Relaxed surfaces of RuIr3Ge4Na4 (P-42m)

Miller indices refer to the conventional cell with roughly a = 5.9 Å, c = 7.0 Å. A slab's termination, or an adsorbate's site, needn't be the most stable one. Unless it was free, the lattice is the bulk crystal's, which may come from another functional.

A (001) slab (8 Ge, 6 Ir, 8 Na and 2 Ru atoms), relaxed in r2SCAN:
24
Lattice="5.8385 0 0 0 5.8385 0 0 0 26.4405" pbc="T T F"
Na 1.475 1.475 7.454
Na 4.363 4.363 7.454
Ge 4.394 1.445 8.426
Ge 1.445 4.394 8.426
Ru 0 0 9.762
Ir 2.919 0 9.766
Ir 0 2.919 9.766
Ir 2.919 2.919 9.768
Ge 1.444 1.444 11.11
Ge 4.395 4.395 11.11
Na 4.366 1.473 12.134
Na 1.473 4.366 12.134
Na 1.473 1.473 14.307
Na 4.366 4.366 14.307
Ge 4.395 1.444 15.33
Ge 1.444 4.395 15.33
Ru 0 0 16.678
Ir 2.919 0 16.675
Ir 0 2.919 16.675
Ir 2.919 2.919 16.673
Ge 1.445 1.445 18.015
Ge 4.394 4.394 18.015
Na 4.363 1.475 18.986
Na 1.475 4.363 18.986

A (001) slab with H added as an adsorbate (16 Ge, 1 H, 12 Ir, 16 Na and 4 Ru atoms), relaxed in r2SCAN with the first 24 atoms held:
49
Lattice="5.8385 5.8385 0 -5.8385 5.8385 0 0 0 26.4405" pbc="T T F"
Na 1.475 1.475 6.204
Na -1.475 4.363 6.204
Na 4.363 4.363 6.204
Na 1.475 7.314 6.204
Ge -1.445 1.445 7.176
Ge -4.394 4.394 7.176
Ge 1.445 4.394 7.176
Ge -1.445 7.283 7.176
Ru 0 0 8.512
Ir -2.919 2.919 8.518
Ir 0 2.919 8.516
Ir 2.919 2.919 8.518
Ir -2.919 5.839 8.516
Ru 0 5.839 8.512
Ir 2.919 5.839 8.516
Ir 0 8.758 8.516
Ge 1.444 1.444 9.86
Ge -1.444 4.395 9.86
Ge 4.395 4.395 9.86
Ge 1.444 7.282 9.86
Na -1.473 1.473 10.884
Na -4.366 4.366 10.884
Na 1.473 4.366 10.884
Na -1.473 7.311 10.884
Na -1.472 4.367 13.025
Na 4.364 4.364 13.021
Na 1.474 1.474 13.07
Na 1.473 7.311 13.069
Ge 1.441 4.4 14.087
Ge -1.438 7.279 14.087
Ge 4.391 7.283 14.095
Ge 1.444 10.229 14.095
Ir -2.908 2.93 15.425
Ir -0.03 2.95 15.434
Ir 2.951 2.951 15.423
Ir -2.889 5.808 15.434
Ru -0.01 5.829 15.426
Ir 2.927 5.827 15.426
Ru 5.809 5.809 15.433
Ir -0.012 8.766 15.426
Ge 1.448 1.448 16.606
Ge -1.441 4.398 16.829
Ge 4.395 4.395 16.823
Ge 1.444 7.283 16.761
Na 1.479 4.396 17.741
Na -1.442 7.317 17.741
Na 4.324 7.313 17.737
Na 1.475 10.163 17.737
H 1.545 1.545 18.222

A (001) slab with H added as an adsorbate (16 Ge, 1 H, 12 Ir, 16 Na and 4 Ru atoms), relaxed in r2SCAN with the first 24 atoms held:
49
Lattice="5.8385 5.8385 0 -5.8385 5.8385 0 0 0 26.4405" pbc="T T F"
Na 1.475 1.475 6.204
Na -1.475 4.363 6.204
Na 4.363 4.363 6.204
Na 1.475 7.314 6.204
Ge -1.445 1.445 7.176
Ge -4.394 4.394 7.176
Ge 1.445 4.394 7.176
Ge -1.445 7.283 7.176
Ru 0 0 8.512
Ir -2.919 2.919 8.518
Ir 0 2.919 8.516
Ir 2.919 2.919 8.518
Ir -2.919 5.839 8.516
Ru 0 5.839 8.512
Ir 2.919 5.839 8.516
Ir 0 8.758 8.516
Ge 1.444 1.444 9.86
Ge -1.444 4.395 9.86
Ge 4.395 4.395 9.86
Ge 1.444 7.282 9.86
Na -1.473 1.473 10.884
Na -4.366 4.366 10.884
Na 1.473 4.366 10.884
Na -1.473 7.311 10.884
Na 1.483 1.483 13.037
Na 4.357 4.357 13.038
Na -1.465 4.373 13.058
Na 1.466 7.305 13.058
Ge -1.445 1.446 14.122
Ge -4.393 4.394 14.122
Ge 1.432 4.407 14.055
Ge -1.432 7.27 14.055
Ir -2.919 2.92 15.417
Ir 0.014 2.928 15.432
Ir 2.92 2.92 15.355
Ru 0 5.839 15.426
Ir 2.911 5.825 15.432
Ir -2.911 5.853 15.432
Ir -0.014 8.75 15.432
Ru 0 0 15.505
Ge 1.51 1.51 16.796
Ge 4.33 4.33 16.796
Ge -1.437 4.402 16.768
Ge 1.438 7.276 16.768
H 0.003 0.003 17.086
Na -1.539 1.539 17.766
Na -4.299 4.299 17.766
Na 1.464 4.376 17.766
Na -1.462 7.303 17.766

A (001) slab with CO added as an adsorbate (1 C, 16 Ge, 12 Ir, 16 Na, 1 O and 4 Ru atoms), relaxed in r2SCAN with the first 24 atoms held:
50
Lattice="5.8385 5.8385 0 -5.8385 5.8385 0 0 0 26.4405" pbc="T T F"
Na 1.475 1.475 6.204
Na -1.475 4.363 6.204
Na 4.363 4.363 6.204
Na 1.475 7.314 6.204
Ge -1.445 1.445 7.176
Ge -4.394 4.394 7.176
Ge 1.445 4.394 7.176
Ge -1.445 7.283 7.176
Ru 0 0 8.512
Ir -2.919 2.919 8.518
Ir 0 2.919 8.516
Ir 2.919 2.919 8.518
Ir -2.919 5.839 8.516
Ru 0 5.839 8.512
Ir 2.919 5.839 8.516
Ir 0 8.758 8.516
Ge 1.444 1.444 9.86
Ge -1.444 4.395 9.86
Ge 4.395 4.395 9.86
Ge 1.444 7.282 9.86
Na -1.473 1.473 10.884
Na -4.366 4.366 10.884
Na 1.473 4.366 10.884
Na -1.473 7.311 10.884
Na 1.472 1.473 13.057
Na -1.475 4.369 13.058
Na 4.366 4.367 13.057
Na 1.47 7.313 13.058
Ge -1.445 1.446 14.08
Ge -4.398 4.398 14.081
Ge 1.439 4.399 14.088
Ge -1.442 7.28 14.092
Ru -0.003 0.003 15.429
Ir -2.921 2.921 15.424
Ir -0.002 2.918 15.427
Ir 2.917 2.921 15.423
Ir -2.923 5.839 15.431
Ru -0.001 5.84 15.447
Ir 2.92 5.841 15.427
Ir 0 8.761 15.431
Ge 1.442 1.448 16.764
Ge -1.453 4.384 16.758
Ge 4.39 4.396 16.763
Ge 1.455 7.291 16.759
Na 1.476 4.363 17.744
Na -1.481 7.32 17.737
Na -1.451 1.45 17.78
Na -4.403 4.403 17.757
C -2.737 2.794 19.51
O -3.441 3.512 20.058
